Relaxed structures: amorphous SiO2/HfO2 with an oxide layer of 75% Al and 25% Bi

Each slab has the added oxide between SiO2 below and HfO2 above. Learned potentials melted, quenched and relaxed it. DFT then relaxed only its middle, for up to 12 steps.

A slab (Al6Bi2Hf24O108Si24), relaxed in r2SCAN:
164
Lattice="10.5 0 0 0 10.5 0 0 0 29" pbc="T T F"
O 7.79 6.24 5.349
O 10.41 6.859 5.339
O 4.939 6.402 5.401
O 6.233 4.165 5.574
O 9.533 4.225 5.679
O 2.525 7.428 5.724
O 0.733 9.463 5.71
O 2.498 0.951 5.889
Si 6.339 5.727 5.904
Si 9.263 5.832 5.932
O 10.414 1.648 5.996
O 7.831 2.153 5.971
O 5.089 1.95 6.133
Si 0.988 7.881 6.06
Si 1.001 0.464 6.337
Si 6.422 2.822 6.442
Si 9.294 2.764 6.405
Si 3.802 6.824 6.516
Si 3.625 1.691 6.801
O 2.949 3.075 7.287
O 3.467 5.588 7.549
O 6.349 5.993 7.511
O 4.55 7.909 7.481
O 9.305 6.053 7.556
O 0.857 7.606 7.662
O 0.977 0.293 7.943
O 1.061 4.887 7.899
O 3.947 0.714 8.034
O 9.174 3.035 8.029
O 6.599 3.22 8.029
O 7.126 8.416 7.986
Si 2.572 4.368 8.162
Si 5.906 7.375 8.216
Si 0.24 6.236 8.292
O 9.079 9.995 8.674
O 6.504 0.295 8.779
Si 7.905 3.385 9.006
Si 7.565 9.588 9.005
Si 0.115 10.272 9.214
Si 4.984 0.693 9.266
O 2.864 4.37 9.752
O 7.901 4.785 9.831
O 10.449 6.51 9.844
O 5.567 7.276 9.795
O 5.131 2.136 10.034
O 0.816 9.004 9.958
O 7.763 2.289 10.22
O 0.111 0.953 10.305
O 7.514 8.892 10.492
O 4.542 10.186 10.465
Si 0.859 7.558 10.699
O 2.312 6.845 10.784
Si 6.378 2.248 11.064
Si 6.414 7.815 11.055
Si 2.624 5.241 11.153
Si 7.637 4.979 11.426
O 6.998 6.453 11.731
O 6.416 3.776 11.801
O 1.313 4.646 11.847
Si 0.357 1.144 11.892
O 6.32 0.912 12.015
Si 5.12 10.221 12.002
O 3.945 5.252 12.082
O 0.158 7.75 12.148
O 1.939 1.266 12.184
O 5.667 8.686 12.218
O 10.026 2.389 12.418
O 8.886 4.859 12.371
Al 10.43 4.06 12.684
O 10.209 10.346 12.676
O 4.146 2.632 12.878
Al 4.928 4.156 12.997
O 4.042 0.081 13.125
Si 3.127 1.466 13.277
Si 0.141 8.902 13.289
O 1.644 9.05 13.88
O 0.23 4.179 14.392
O 5.845 4.42 14.434
Bi 7.867 7.287 14.418
O 9.587 8.518 14.437
Bi 8.174 1.022 14.495
O 2.498 1.673 14.739
O 7.013 9.785 14.864
Hf 2.402 8.438 15.535
O 8.79 5.907 15.709
O 4.296 8.691 15.761
O 1.171 6.848 15.936
Al 5.921 3.567 15.951
Hf 0.202 5.058 16.02
O 7.109 2.143 16.075
Al 5.969 9.063 16.09
O 9.485 0.99 16.164
Al 2.803 2.526 16.227
O 6.89 7.534 16.365
O 4.414 2.973 16.465
O 1.829 3.965 16.877
O 1.325 9.193 17.027
O 2.274 1.26 17.424
O 6.373 4.664 17.385
O 6.261 10.072 17.533
O 9.474 4.53 17.624
Hf 7.877 6.121 17.622
Hf 0.331 0.508 17.673
Al 0.794 7.556 17.705
Hf 7.796 1.02 17.756
O 9.608 7.152 17.963
O 9.242 9.804 17.955
O 2.198 6.482 18.142
O 9.455 1.866 18.607
O 6.743 2.244 18.904
Hf 2.4 4.487 18.866
O 4.3 8.196 19.004
O 7.339 7.694 19.104
O 3.912 3.075 19.201
Hf 5.884 3.881 19.218
O 1.223 2.884 19.322
Hf 5.905 9.251 19.338
Hf 2.732 1.391 19.384
Hf 9.782 3.692 19.367
Hf 9.157 8.58 19.443
O 0.796 8.148 19.461
O 1.004 0.286 19.664
O 7.754 4.92 19.686
Hf 2.723 7.483 19.78
O 4.302 0.187 19.868
O 0.711 5.217 19.875
O 3.966 5.574 19.852
O 7.705 10.262 19.851
O 2.487 3.928 21.457
O 5.985 3.927 21.457
O 9.486 3.928 21.459
O 2.484 9.178 21.459
O 5.986 9.178 21.461
O 9.486 9.178 21.461
O 2.487 1.203 21.654
O 5.988 1.202 21.653
O 9.485 1.202 21.658
O 2.489 6.453 21.651
O 5.985 6.453 21.654
O 9.487 6.451 21.657
Hf 0.737 0.089 21.945
Hf 4.236 0.09 21.942
Hf 7.736 0.089 21.947
Hf 0.738 5.339 21.942
Hf 4.237 5.339 21.942
Hf 7.735 5.339 21.942
Hf 2.488 2.675 23.041
Hf 5.987 2.674 23.041
Hf 9.486 2.674 23.042
Hf 2.488 7.923 23.041
Hf 5.986 7.924 23.043
Hf 9.487 7.924 23.043
O 0.737 3.965 23.412
O 4.236 3.967 23.414
O 7.732 3.966 23.413
O 0.737 9.214 23.416
O 4.232 9.217 23.413
O 7.736 9.216 23.418
O 0.737 1.526 23.468
O 4.238 1.527 23.467
O 7.735 1.526 23.472
O 0.739 6.774 23.467
O 4.237 6.776 23.47
O 7.735 6.777 23.467

A slab (Al6Bi2Hf24O108Si24), relaxed in r2SCAN:
164
Lattice="10.5 0 0 0 10.5 0 0 0 29" pbc="T T F"
O 8.519 3.264 5.421
O 7.074 5.351 5.35
O 4.987 6.878 5.51
O 9.658 9.838 5.541
O 0.181 1.954 5.689
O 0.359 4.674 5.702
O 10.15 7.222 5.713
O 5.812 2.971 5.788
O 3.707 4.437 5.825
O 2.232 6.563 5.78
O 7.643 7.976 5.791
Si 7.146 3.866 6.018
Si 6.57 6.749 6
Si 9.993 3.36 6.112
Si 3.713 6.039 6.173
Si 9.18 8.419 6.217
Si 0.029 0.477 6.341
Si 0.732 6.16 6.281
O 3.584 1.677 6.433
Si 4.358 3.107 6.522
O 1.559 10.446 6.549
Si 2.772 0.63 7.391
O 7.267 3.893 7.643
O 6.54 6.491 7.589
O 9.819 3.483 7.724
O 9.779 0.637 7.785
O 3.912 6.239 7.777
O 9.44 8.628 7.836
O 0.684 6.24 7.911
O 3.672 9.899 7.993
O 4.418 3.445 8.092
O 2.139 1.494 8.62
Si 8.556 4.02 8.598
Si 5.299 6.483 8.601
O 8.817 5.601 8.921
Si 9.726 9.904 8.862
O 5.214 7.946 9.225
Si 10.301 6.202 9.254
Si 4.219 9.21 9.32
Si 4.478 3.886 9.677
O 5.43 5.238 9.656
O 0.583 10.169 9.754
O 8.415 3.111 9.926
O 8.454 9.959 9.852
Si 1.431 1.062 10.015
O 10.33 7.604 10.116
O 2.881 8.768 10.095
O 5.11 10.212 10.208
O 0.412 5.107 10.283
O 0.333 2.136 10.516
O 4.87 2.59 10.601
O 3.163 4.305 10.561
O 2.656 1.005 11.076
Si 9.369 2.509 11.089
O 2.954 6.61 11.446
Si 8.354 10.121 11.466
Si 2.902 8.178 11.594
Si 3.934 1.836 11.742
Si 10.456 7.927 11.731
O 8.7 1.193 11.767
Si 5.341 9.928 11.794
Si 0.147 5.021 11.871
Si 3.03 5.096 12.008
O 6.914 9.645 12.027
O 9.421 9.094 12.143
O 9.628 3.754 12.155
O 1.42 8.487 12.239
O 4.252 8.795 12.3
O 10.108 6.472 12.409
O 4.952 0.808 12.49
O 1.54 4.71 12.603
O 3.328 2.624 12.994
O 4.09 5.115 13.177
O 8.621 2.064 14.515
O 1.322 1.402 14.608
Al 3.026 2.005 14.605
Bi 10.408 3.232 14.784
Al 4.363 4.536 14.8
O 5.854 3.687 14.879
O 3.754 0.589 15.249
Al 7.452 3.292 15.213
O 8.608 4.668 15.27
Bi 1.62 9.944 15.349
O 6.697 10.305 15.533
O 3.197 3.36 15.697
O 10.026 9.737 15.876
Hf 8.379 0.568 16.007
O 3.915 5.705 16.028
O 6.647 6.65 15.954
O 4.135 8.593 15.965
Al 5.017 10.137 15.99
Al 5.016 7.043 16.308
Al 8.15 5.984 16.4
O 10.167 2.531 16.718
O 7.399 2.349 16.783
O 9.083 7.196 17.337
Hf 3.402 4.066 17.704
O 1.613 10.29 17.66
O 1.515 5.035 17.821
O 1.585 7.798 17.84
O 4.85 10.322 17.778
O 8.361 4.81 17.899
Hf 10.212 8.732 17.944
O 8.641 10.248 17.861
O 5.248 4.966 17.992
O 4.86 7.526 18.005
Hf 3.353 8.82 18.228
Hf 0.146 3.588 18.322
Hf 6.643 3.558 18.294
O 4.734 2.561 18.439
O 1.966 2.607 18.555
Hf 5.224 0.84 19.434
Hf 1.429 0.863 19.398
Hf 1.586 6.363 19.449
O 7.01 2.042 19.518
O 10.121 2.015 19.472
Hf 8.562 6.229 19.454
Hf 5.185 6.31 19.541
Hf 8.501 0.705 19.572
O 6.949 7.263 19.61
O 10.248 7.413 19.596
O 3.284 4.947 19.766
O 3.241 7.559 19.833
O 10.359 10.005 19.825
O 3.284 10.361 19.836
O 10.333 4.849 19.927
O 6.824 4.745 19.998
O 6.782 10.114 19.994
O 1.556 0.744 21.594
O 5.061 0.741 21.594
O 8.558 0.744 21.597
O 1.555 5.995 21.596
O 5.06 5.992 21.591
O 8.561 5.993 21.591
O 1.559 3.466 21.791
O 5.059 3.464 21.784
O 8.56 3.464 21.793
O 1.558 8.717 21.793
O 5.06 8.713 21.787
O 8.558 8.716 21.788
Hf 3.309 4.58 22.075
Hf 6.81 4.579 22.074
Hf 10.309 4.581 22.079
Hf 3.31 9.829 22.076
Hf 6.809 9.831 22.078
Hf 10.307 9.831 22.08
Hf 1.559 1.993 23.18
Hf 5.059 1.994 23.177
Hf 8.558 1.993 23.183
Hf 1.558 7.244 23.181
Hf 5.059 7.242 23.177
Hf 8.558 7.242 23.177
O 3.308 0.697 23.548
O 3.311 5.946 23.549
O 6.81 5.948 23.547
O 6.809 0.698 23.553
O 10.309 0.699 23.554
O 3.31 3.139 23.602
O 6.805 3.141 23.604
O 10.309 3.141 23.607
O 10.307 5.948 23.554
O 3.31 8.388 23.603
O 6.808 8.39 23.604
O 10.306 8.391 23.605

A slab (Al6Bi2Hf24O108Si24), relaxed in r2SCAN:
164
Lattice="10.5 0 0 0 10.5 0 0 0 29" pbc="T T F"
O 1.726 0.815 5.402
O 8.563 4.352 5.455
O 8.873 7.211 5.535
O 9.904 9.843 5.523
O 4.494 1.259 5.601
O 7.326 1.817 5.726
O 9.898 2.016 5.76
O 2.766 3.223 5.783
O 5.592 3.574 6.007
Si 0.227 0.651 6.064
Si 2.967 1.622 6.094
Si 8.563 2.838 6.141
Si 8.208 5.837 6.111
O 6.58 5.995 6.064
Si 5.797 2.002 6.268
O 1.761 5.754 6.287
Si 9.53 8.482 6.35
Si 2.728 4.519 6.737
Si 5.654 4.928 6.872
O 0.451 7.987 6.904
O 4.114 5.325 6.998
Si 1.43 6.865 7.439
O 8.553 8.902 7.564
O 0.432 0.506 7.679
O 2.876 1.287 7.688
O 8.64 5.703 7.682
O 5.712 1.647 7.839
O 8.455 3.114 7.755
O 2.737 7.598 8.069
O 2.188 3.916 8.152
O 6.353 4.644 8.319
Si 7.969 4.474 8.529
Si 1.719 0.686 8.663
O 0.811 6.047 8.691
O 6.681 10.021 8.982
Si 8.082 9.222 9.061
O 2.285 9.799 9.23
Si 6.075 1.035 9.311
Si 1.472 4.739 9.347
Si 3.075 8.421 9.415
O 4.705 8.578 9.538
O 1.366 1.545 9.986
O 7.357 7.853 10.005
O 8.21 4.482 10.111
O 4.694 1.01 10.203
O 0.222 4.135 10.173
O 9.264 9.26 10.172
O 7.177 1.554 10.368
O 2.657 5.013 10.415
O 9.649 6.595 10.411
Si 5.806 8.358 10.722
O 2.561 7.719 10.757
Si 9.546 5.019 10.859
Si 8.847 7.854 10.959
O 4.265 3.229 11.504
O 6.324 9.579 11.582
Si 4.458 1.624 11.711
Al 1.483 1.689 11.706
Si 2.988 4.161 11.739
O 5.226 7.212 11.669
Al 7.014 0.65 11.914
Al 3.538 7.174 12.047
O 3.06 0.977 12.312
O 1.76 3.324 12.291
O 9.542 5.018 12.458
O 8.819 7.784 12.526
O 3.434 5.437 12.738
O 8.412 0.403 12.843
O 5.66 1.411 12.756
O 0.514 0.894 12.957
O 2.838 7.972 13.444
Al 9.505 6.426 13.46
Si 9.642 0.531 13.805
Si 3.921 5.324 14.361
O 0.421 7.11 14.355
Bi 2.282 0.208 14.474
O 5.15 6.34 14.536
O 4.174 3.779 14.611
Si 2.003 7.344 14.662
O 10.076 9.727 14.697
O 9.344 1.754 14.855
O 8.563 6.529 14.91
O 2.63 5.918 15.143
Bi 5.482 2.587 15.689
Hf 6.698 6.608 15.716
O 1.291 1.868 15.786
O 9.919 4.144 15.788
O 2.104 8.472 15.837
O 3.753 0.978 15.935
Si 10.303 2.562 15.877
Hf 9.646 8.169 15.904
O 6.818 4.649 16.1
O 7.618 8.444 16.1
Hf 8.475 4.355 17.208
O 9.727 2.402 17.425
O 4.4 3.126 17.42
O 0.466 7.133 17.469
O 9.457 9.447 17.533
Hf 2.66 1.542 17.581
O 5.948 7.022 17.578
O 8.526 6.462 17.663
O 1.651 10.226 17.847
O 7.146 2.808 17.908
Hf 2.211 8.2 17.89
O 1.747 3.309 18.057
O 3.125 6.354 18.086
O 6.776 10.282 18.084
Hf 7.627 8.364 18.18
Al 7.66 1.266 18.601
Al 2.51 4.797 18.649
O 3.947 8.609 18.903
O 3.988 1.17 19.034
O 9.288 4.552 19.082
Hf 5.4 3.219 19.228
Hf 10.079 6.545 19.228
Hf 10.472 10.054 19.229
Hf 0.051 2.942 19.284
Hf 4.94 6.534 19.251
Hf 5.161 10.116 19.381
O 9.156 1.153 19.471
O 3.946 4.62 19.6
O 9.061 8.247 19.642
O 6.377 4.957 19.662
O 1.157 8.288 19.692
O 1.19 1.306 19.761
O 1.142 5.014 19.757
O 6.308 8.273 19.804
O 6.403 1.425 19.872
O 5.227 3.088 21.419
O 10.478 3.088 21.413
O 5.225 6.591 21.419
O 10.476 6.59 21.414
O 5.224 10.089 21.42
O 10.475 10.088 21.414
O 2.506 3.089 21.613
O 7.754 3.09 21.616
O 2.504 6.589 21.613
O 7.752 6.592 21.617
O 2.503 10.089 21.613
O 7.752 10.09 21.617
Hf 1.392 1.339 21.897
Hf 6.641 1.34 21.905
Hf 1.393 4.837 21.898
Hf 6.643 4.84 21.903
Hf 1.391 8.339 21.898
Hf 6.639 8.341 21.906
Hf 3.978 3.088 23.003
Hf 9.23 3.089 23.001
Hf 3.976 6.588 23.003
Hf 9.229 6.59 23
Hf 3.975 10.089 23.004
Hf 9.228 10.089 23.001
O 0.023 1.34 23.368
O 2.831 1.34 23.426
O 5.272 1.339 23.376
O 8.083 1.34 23.429
O 0.024 4.837 23.368
O 2.832 4.839 23.427
O 5.273 4.838 23.373
O 8.084 4.842 23.428
O 0.023 8.34 23.371
O 2.83 8.339 23.425
O 5.271 8.339 23.378
O 8.084 8.341 23.43

A slab (Al6Bi2Hf24O108Si24), relaxed in r2SCAN:
164
Lattice="10.5 0 0 0 10.5 0 0 0 29" pbc="T T F"
O 9.453 1.031 5.392
O 2.692 1.472 5.405
O 0.976 9.902 5.384
O 3.265 4.152 5.627
O 9.105 8.671 5.591
O 3.424 9.337 5.578
O 4.354 6.725 5.651
O 8.498 3.562 5.774
Si 9.963 10.041 5.904
O 0.69 3.065 6.023
Si 2.359 10.477 6
O 5.934 4.643 6.062
O 8.193 6.123 6.118
Si 9.647 2.476 6.187
Si 2.338 2.895 6.155
Si 4.397 5.188 6.265
Si 4.208 8.184 6.398
Si 7.524 4.675 6.502
Si 8.807 7.499 6.724
O 5.645 8.907 6.676
O 9.979 10.101 7.526
O 2.252 0.192 7.632
O 10.143 7.243 7.587
O 2.799 2.696 7.712
O 9.347 2.107 7.75
O 3.961 5.355 7.834
O 3.351 7.867 7.751
O 7.769 8.031 7.831
O 7.481 0.161 7.878
Si 6.704 9.219 7.861
O 7.533 4.379 8.089
Si 9.003 0.622 8.308
Si 2.952 1.328 8.576
Si 3.072 6.487 8.586
O 1.5 6.109 8.719
O 4.458 0.77 8.84
Si 0.019 6.672 9.054
O 5.935 9.138 9.278
Si 8.212 4.519 9.544
O 9.498 5.482 9.46
O 9.109 0.59 9.894
O 2.242 1.625 9.956
Si 5.039 10.259 10.008
O 3.597 6.867 10.079
O 8.63 3.128 10.23
O 10.455 7.745 10.276
O 7.019 5.052 10.495
O 0.96 10.083 10.846
O 3.96 9.398 10.88
O 5.954 0.659 10.981
Si 9.178 1.811 10.954
Si 1.476 1.065 11.247
Si 3.494 7.896 11.317
O 0.17 2.023 11.469
Si 0.585 8.654 11.48
Si 6.156 4.534 11.738
O 4.547 4.856 11.706
O 1.985 7.94 11.911
O 6.295 2.993 12.147
Si 6.595 1.416 12.242
O 8.238 1.365 12.204
O 2.365 1.124 12.545
O 4.303 7.336 12.63
O 10.247 8.849 12.851
O 6.405 5.571 13.008
Si 4.752 5.83 13.028
O 6.138 0.75 13.618
O 1.753 3.566 14.031
Al 1.841 1.777 14.06
O 0.162 0.993 14.266
Al 10.047 9.797 14.289
O 4.274 5.22 14.427
O 9.74 4.476 14.499
Al 6.658 10.011 14.72
O 6.525 8.299 14.751
O 8.425 10.264 14.891
Si 0.754 4.288 15.03
O 2.887 1.062 15.201
Bi 8.998 1.928 15.24
O 7.261 4.029 15.341
Al 5.584 4.496 15.409
Bi 2.013 7.71 15.477
Al 8.602 5.021 15.726
O 0.449 9.137 15.705
O 1.062 5.793 15.777
O 8.422 6.732 15.775
Al 4.371 1.267 15.921
Si 6.982 7.38 15.953
O 5.504 10.375 16.018
O 5.06 2.894 16.1
O 0.458 3.039 16.108
O 5.848 6.202 16.202
O 9.472 1.058 17.453
O 9.309 4.729 17.459
O 6.944 8.122 17.514
O 1.723 7.829 17.596
O 4.185 1.071 17.752
O 4.385 8.066 17.849
O 1.459 1.023 17.905
O 6.713 1.163 17.942
O 4.196 4.652 17.868
O 9.688 8.032 17.903
Hf 0.191 9.829 17.917
O 6.663 4.536 18.025
Hf 0.333 2.733 18.082
O 1.374 4.515 18.075
Hf 0.211 6.243 18.094
Hf 5.466 9.856 18.064
Hf 5.436 2.869 18.188
Hf 5.385 6.266 18.245
Hf 8.12 1.105 19.304
Hf 8.129 4.552 19.33
Hf 2.911 8.07 19.343
Hf 8.207 8.078 19.311
Hf 2.853 1.042 19.359
O 9.273 2.833 19.394
Hf 2.857 4.562 19.396
O 9.281 9.915 19.425
O 3.996 2.793 19.606
O 9.276 6.24 19.571
O 1.452 9.67 19.649
O 4.021 9.847 19.573
O 3.967 6.333 19.719
O 6.765 9.71 19.7
O 1.504 2.742 19.829
O 1.444 6.406 19.768
O 6.761 6.45 19.756
O 6.775 2.813 19.857
O 2.638 1.062 21.459
O 7.889 1.061 21.46
O 2.638 4.556 21.456
O 7.887 4.558 21.461
O 2.636 8.061 21.454
O 7.886 8.059 21.459
O 5.36 1.057 21.648
O 0.11 1.064 21.655
O 0.108 4.56 21.652
O 5.359 4.553 21.653
O 0.108 8.061 21.654
O 5.358 8.055 21.651
Hf 1.228 2.812 21.943
Hf 6.478 2.806 21.941
Hf 1.223 6.309 21.938
Hf 6.474 6.305 21.942
Hf 1.224 9.812 21.941
Hf 6.475 9.807 21.941
Hf 3.892 1.055 23.042
Hf 9.141 1.061 23.046
Hf 3.889 4.553 23.042
Hf 9.14 4.558 23.045
Hf 3.887 8.055 23.039
Hf 9.137 8.058 23.044
O 2.597 2.81 23.418
O 7.846 2.809 23.418
O 2.593 6.31 23.41
O 7.842 6.312 23.417
O 2.594 9.807 23.413
O 7.844 9.809 23.416
O 5.039 2.802 23.467
O 10.289 2.812 23.471
O 5.034 6.304 23.466
O 10.285 6.308 23.467
O 5.036 9.806 23.463
O 10.285 9.811 23.466

A slab (Al6Bi2Hf24O108Si24), relaxed in r2SCAN:
164
Lattice="10.5 0 0 0 10.5 0 0 0 29" pbc="T T F"
O 9.097 1.572 5.3
O 8.231 4.339 5.388
O 7.171 6.848 5.39
O 8.261 9.441 5.445
O 0.413 10.182 5.689
Si 9.341 0.075 5.951
O 3.192 10.084 6.041
Si 8.939 3.014 6.092
O 5.529 4.785 6.06
Si 7.1 5.345 6.07
Si 7.196 8.347 6.078
O 5.653 8.899 6.095
O 5.599 0.946 6.274
O 2.897 3.779 6.513
O 10.487 3.394 6.602
Si 4.717 10.113 6.661
Si 1.708 10.411 6.673
O 1.726 1.472 7.111
O 7.702 2.66 7.115
Si 4.393 4.19 7.119
Si 1.526 3.075 7.177
Si 6.295 1.896 7.412
O 9.164 0.213 7.569
O 7.541 5.536 7.63
O 7.702 8.119 7.607
O 5.116 2.912 7.814
O 1.435 9.415 7.929
O 4.487 10.1 8.27
O 4.138 5.215 8.351
O 6.744 0.899 8.604
Si 7.386 6.855 8.574
O 1.603 3.578 8.71
Si 8.28 0.438 8.889
O 5.848 6.997 9.073
Si 1.441 9.29 9.547
Si 4.944 5.771 9.689
O 8.851 1.585 9.844
O 8.399 6.781 9.808
O 8.085 9.614 9.798
Si 4.293 10.131 9.867
O 0.807 7.864 9.96
O 0.578 0.026 10.165
O 2.941 9.288 10.154
Si 1.516 3.805 10.284
O 4.057 1.142 10.388
O 5.895 4.616 10.383
O 1.037 5.303 10.594
O 5.521 9.445 10.658
O 0.424 2.746 10.787
O 4.068 6.428 10.891
O 2.907 3.394 11.02
Si 7.065 9.623 11.072
Si 0.816 6.792 11.171
Si 0.54 1.208 11.291
Si 8.391 1.669 11.409
Si 8.354 6.995 11.41
Si 3.314 1.914 11.612
O 7.937 3.198 11.554
Si 6.788 4.34 11.727
O 7.227 0.586 11.778
O 9.881 6.925 11.935
O 7.585 8.333 11.905
O 7.556 5.749 12.05
O 1.952 1.109 12.052
O 9.707 1.137 12.226
O 1.956 7.095 12.267
Si 3.553 6.763 12.412
O 4.178 1.953 12.925
O 6.063 3.942 13.066
O 3.74 5.433 13.325
O 4.18 7.979 13.291
Bi 8.672 5.267 14.547
Al 3.987 1.839 14.617
Al 6.23 3.191 14.61
Si 3.641 4.947 14.864
O 5.747 1.487 15.019
O 2.13 4.527 15.099
O 4.511 3.572 15.159
O 2.631 1.119 15.31
O 7.703 3.624 15.329
Bi 3.408 8.245 15.276
O 7.37 6.583 15.362
O 4.174 6.156 15.863
O 7.612 9.554 15.857
Al 6.326 0.144 15.985
Al 1.095 0.984 16.072
O 0.187 2.546 16.112
Al 0.821 4.179 16.107
O 10.193 5.545 16.067
O 4.873 9.54 16.078
O 0.329 9.915 16.102
Al 7.495 7.936 16.387
O 8.834 7.759 17.603
O 6.25 0.75 17.717
O 6.24 7.753 17.745
O 3.639 7.838 17.842
O 9.021 0.801 17.927
O 1.094 0.99 17.895
O 3.638 4.23 17.89
O 0.986 4.336 17.872
O 6.102 4.279 17.936
O 0.852 7.706 17.912
Hf 10.149 9.506 17.901
O 3.774 0.821 18.02
O 8.956 4.246 18.014
Hf 4.764 5.975 18.096
Hf 10.055 6.046 18.131
Hf 4.755 9.532 18.246
Hf 10.035 2.518 18.258
Hf 4.798 2.588 18.317
Hf 7.554 0.725 19.381
Hf 7.481 4.291 19.404
Hf 2.174 7.792 19.404
Hf 7.462 7.779 19.44
Hf 2.278 0.793 19.475
Hf 2.241 4.311 19.455
O 8.579 9.452 19.533
O 3.346 6.058 19.576
O 8.581 6.107 19.598
O 8.535 2.496 19.712
O 3.329 9.507 19.703
O 0.807 9.587 19.742
O 3.361 2.579 19.759
O 6.012 6.093 19.814
O 6.049 9.531 19.827
O 6.044 2.473 19.854
O 0.799 2.587 19.881
O 0.8 5.997 19.856
O 1.925 0.788 21.526
O 7.177 0.795 21.533
O 1.928 4.292 21.528
O 7.178 4.286 21.533
O 1.927 7.79 21.532
O 7.177 7.79 21.532
O 4.649 0.791 21.722
O 9.898 0.789 21.722
O 4.65 4.289 21.726
O 9.9 4.291 21.724
O 4.651 7.789 21.727
O 9.898 7.79 21.726
Hf 0.514 2.54 22.008
Hf 5.767 2.54 22.018
Hf 0.515 6.041 22.014
Hf 5.764 6.039 22.016
Hf 0.515 9.54 22.012
Hf 5.764 9.541 22.014
Hf 3.178 0.788 23.112
Hf 8.43 0.79 23.117
Hf 3.178 4.288 23.114
Hf 8.43 4.289 23.117
Hf 3.179 7.788 23.116
Hf 8.429 7.79 23.116
O 1.884 2.541 23.482
O 4.325 2.538 23.541
O 7.135 2.543 23.496
O 9.578 2.539 23.537
O 1.884 6.04 23.489
O 4.325 6.038 23.54
O 7.135 6.041 23.489
O 9.576 6.04 23.54
O 1.884 9.544 23.487
O 4.325 9.539 23.538
O 7.134 9.543 23.487
O 9.576 9.54 23.54

A slab (Al6Bi2Hf24O108Si24), relaxed in r2SCAN:
164
Lattice="10.5 0 0 0 10.5 0 0 0 29" pbc="T T F"
O 8.393 4.509 5.241
O 8.244 7.063 5.231
O 7.973 9.884 5.316
O 0.347 5.81 5.452
O 7.394 2.097 5.583
O 5.726 4.216 5.716
O 3.001 4.612 5.745
Si 9.213 5.822 5.767
O 9.852 1.128 5.919
Si 7.237 3.66 6.02
Si 8.248 0.815 6.092
Si 8.273 8.459 6.072
O 0.649 3.451 6.163
Si 1.443 4.853 6.255
O 4.195 2.248 6.352
Si 4.308 3.884 6.439
O 9.821 8.393 6.509
Si 0.405 1.994 6.799
O 1.873 1.411 7.05
O 1.326 9.439 7.319
Si 3.43 1.327 7.44
O 9.158 5.789 7.394
O 7.431 8.527 7.488
O 3.8 10.243 7.544
O 7.784 0.582 7.645
O 7.485 3.846 7.632
O 1.698 5.361 7.786
Si 0.031 8.687 7.912
O 4.382 4.26 8.043
O 3.086 7.684 8.107
O 10.147 2.132 8.195
Si 2.68 9.255 8.167
Si 8.338 4.94 8.49
Si 7.905 9.722 8.526
Si 1.965 6.646 8.725
O 0.535 7.417 8.782
O 3.798 1.893 8.912
O 9.495 9.501 8.856
Si 4.584 3.255 9.309
O 9.507 4.297 9.447
O 7.382 5.812 9.451
O 6.093 2.773 9.6
Si 9.896 2.728 9.659
O 2.299 9.585 9.708
O 7.14 9.881 9.928
O 2.205 6.115 10.215
O 8.56 2.167 10.38
O 0.708 2.319 10.518
O 4.071 4.005 10.632
Si 7.084 2.643 10.864
Si 7.111 5.811 11.05
O 5.747 6.716 11.289
Si 2.503 9.336 11.29
O 7.043 4.182 11.52
O 4.069 8.959 11.455
Si 7.266 10.295 11.512
O 6.663 1.323 11.739
Si 1.763 6.369 11.754
O 1.899 0.221 11.931
Si 1.355 1.779 11.91
O 1.773 8.011 11.93
O 8.205 6.507 11.971
Si 5.253 8.067 12.125
Si 3.591 3.987 12.172
O 8.727 10.131 12.157
O 2.58 2.74 12.315
O 6.411 9.175 12.322
O 0.406 5.814 12.375
O 2.892 5.442 12.541
O 0.232 2.058 13.02
Al 9.437 6.309 13.171
O 4.706 3.771 13.298
O 4.843 7.475 13.551
Al 9.109 9.498 13.699
O 10.007 7.934 13.832
Bi 6.056 5.232 14.103
O 8.75 5.415 14.489
O 10.019 0.248 14.637
Si 10.28 1.871 14.556
O 8.93 2.641 14.908
Al 0.798 7.746 15.044
O 2.532 8.082 15.076
O 8.055 9.359 15.137
Al 4.261 7.551 15.22
Bi 2.344 4.549 15.372
O 4.279 5.686 15.404
O 0.972 2.414 15.562
Al 8.618 4.166 15.678
O 0.907 6.113 15.769
O 6.221 7.107 15.773
O 6.77 4.085 15.983
O 4.598 9.21 16.006
O 0.508 9.03 16.222
Al 9.488 9.99 16.281
Hf 6.539 8.951 16.466
Hf 2.523 9.129 16.906
O 9.904 0.955 17.208
O 9.599 4.235 17.209
O 3.885 7.184 17.332
O 2.352 0.615 17.369
O 5.243 1.049 17.44
Hf 5.594 5.938 17.421
O 4.463 4.136 17.51
O 1.808 4.258 17.523
O 8.202 9.677 17.589
Hf 0.947 2.186 17.653
Hf 6.059 2.844 17.681
O 9.375 7.154 17.669
Hf 0.473 6.075 17.911
O 1.619 7.805 18.186
O 6.427 7.771 18.165
O 7.009 4.773 18.434
O 7.696 2.209 18.621
Hf 3.815 0.901 18.851
Hf 8.903 0.574 19.019
O 3.668 9.413 18.962
Hf 8.753 3.98 19.08
Hf 8.199 7.798 19.148
O 2.415 2.357 19.186
Hf 3.309 4.195 19.199
O 10.248 2.384 19.344
Hf 3.336 7.411 19.26
O 4.721 5.894 19.44
O 0.099 10.045 19.398
O 4.983 2.568 19.502
O 10.01 5.487 19.623
O 2.05 5.865 19.721
O 8.057 9.516 20.089
O 7.203 6.745 20.641
O 9.573 7.666 20.856
O 8.916 3.6 21.082
O 3.834 4.112 21.17
Hf 10.259 9.643 21.244
O 3.852 0.733 21.329
O 6.465 0.731 21.279
O 9.172 0.835 21.307
O 6.362 4.178 21.288
O 3.902 7.582 21.294
O 1.08 4.205 21.512
Hf 0.411 6.202 21.495
Hf 5.342 2.459 21.665
Hf 5.448 5.993 21.695
O 1.152 0.546 21.837
Hf 0.01 2.404 21.772
O 1.174 8.15 22.043
Hf 5.249 9.672 22.008
Hf 8.023 7.414 22.367
O 6.047 7.941 22.497
Hf 7.934 4.106 22.691
O 9.327 5.838 22.703
Hf 7.802 0.793 22.843
Hf 2.628 4.208 22.815
O 8.762 9.314 22.806
Hf 2.727 0.929 22.976
Hf 2.868 7.555 22.952
O 3.975 2.529 23.206
O 6.696 2.545 23.174
O 4.053 5.821 23.214
O 6.897 5.78 23.193
O 9.171 2.462 23.325
O 1.598 5.964 23.256
O 1.497 2.538 23.378
O 3.429 9.51 23.401
O 6.186 10.35 23.583
